Relaxed structures: Ba0.5Sr0.5Sn0.25Ti0.75O3/KNbO3 on Ba0.5Sr0.5Sn0.25Ge0.75O3(001)

Each layer is strained to the substrate's lattice, and an alloy is one ordered cell. In a superlattice, the layers' middles were held while the interfaces relaxed.

A superlattice of the two layers (Ba5K13Nb13O72Sn3Sr6Ti8), relaxed in r2SCAN:
120
Lattice="5.54 0 0 0 5.54 0 0.0001 0 48.3849" pbc="T T T"
Sn 0 5.539 0.001
O 4.022 1.297 0.058
O 1.277 1.54 0.121
O 4.264 3.998 0.121
O 1.519 4.242 0.058
Sr 0 2.769 2.143
O 2.771 2.77 2.092
O 0 5.539 2.105
Ba 2.77 5.539 2.106
O 1.379 1.392 4.07
O 4.193 1.424 4.067
Ti 2.769 2.769 4.063
O 1.348 4.116 4.067
O 4.162 4.148 4.07
Ti 0 5.539 4.054
O 0 0 6.014
Ba 2.77 0 6.04
Sr 0 2.77 6.028
O 2.77 2.77 6.059
Sn 0 0 8.075
O 4.063 1.364 8.075
O 1.319 1.518 8.075
Ti 2.77 2.77 8.075
O 4.221 4.022 8.075
O 1.477 4.176 8.075
Ba 2.77 0 10.126
Sr 0 2.77 10.142
O 2.77 2.77 10.116
O 0 0 10.15
Ti 0 0 12.112
O 1.378 1.392 12.112
O 4.19 1.42 12.112
Ti 2.77 2.77 12.112
O 1.35 4.12 12.112
O 4.162 4.148 12.112
O 0 0 14.074
Ba 2.77 0 14.098
Sr 0 2.77 14.082
O 2.77 2.77 14.108
O 1.313 1.528 16.146
Ti 2.77 2.77 16.108
O 4.227 4.012 16.146
Sn 0 0 16.166
O 4.051 1.357 16.15
O 1.489 4.182 16.15
Ba 2.77 0 18.237
Sr 0 2.77 18.231
O 2.77 2.77 18.208
O 0 5.539 18.234
Ti 2.77 2.77 20.12
Ti 0 -0.001 20.233
O 1.365 1.409 20.194
O 4.194 1.428 20.197
O 1.345 4.111 20.197
O 4.174 4.13 20.194
K 2.769 0 22.109
Sr 5.538 2.769 22.05
O 5.539 -0.001 22.207
O 2.77 2.77 22.228
Nb 2.769 2.77 24.138
Nb 5.539 -0.001 24.227
O 4.074 1.306 24.193
O 1.268 1.501 24.157
O 4.271 4.04 24.158
O 1.466 4.236 24.193
O 0 0.001 26.202
K 2.77 0 26.228
K 0 2.77 26.234
O 2.769 2.77 26.243
O 1.387 1.377 28.24
O 4.163 1.386 28.242
Nb 2.77 2.77 28.204
O 1.377 4.154 28.243
O 4.153 4.163 28.24
Nb 0 0 28.269
K 2.77 0 30.258
O 5.539 0 30.254
K 0 2.77 30.258
O 2.771 2.77 30.271
Nb 0 0 32.275
O 1.383 1.387 32.274
O 4.153 1.383 32.276
Nb 2.77 2.77 32.275
O 1.387 4.157 32.274
O 4.157 4.153 32.276
O 0.001 0 34.288
K 2.77 0 34.288
K 0 2.77 34.288
O 2.769 2.77 34.288
Nb 0 0 36.302
O 1.383 1.387 36.303
O 4.153 1.383 36.301
Nb 2.77 2.77 36.302
O 1.387 4.157 36.303
O 4.157 4.153 36.301
K 2.77 0 38.316
O 5.539 0 38.316
K 0 2.77 38.316
O 2.771 2.77 38.316
O 1.389 1.389 40.325
O 4.151 1.389 40.326
Nb 2.771 2.769 40.279
O 1.389 4.151 40.325
O 4.151 4.151 40.326
Nb 0.001 5.539 40.354
O 0.001 0 42.317
K 0 2.769 42.329
O 2.77 2.769 42.343
K 2.77 5.539 42.329
O 1.393 1.383 44.343
O 4.159 1.392 44.339
Nb 2.77 2.768 44.275
O 1.383 4.148 44.339
O 4.148 4.158 44.342
Nb 0 5.538 44.394
O 0 5.539 46.318
K 2.77 5.539 46.348
K 0 2.769 46.362
O 2.77 2.769 46.382
Nb 2.77 2.769 48.314
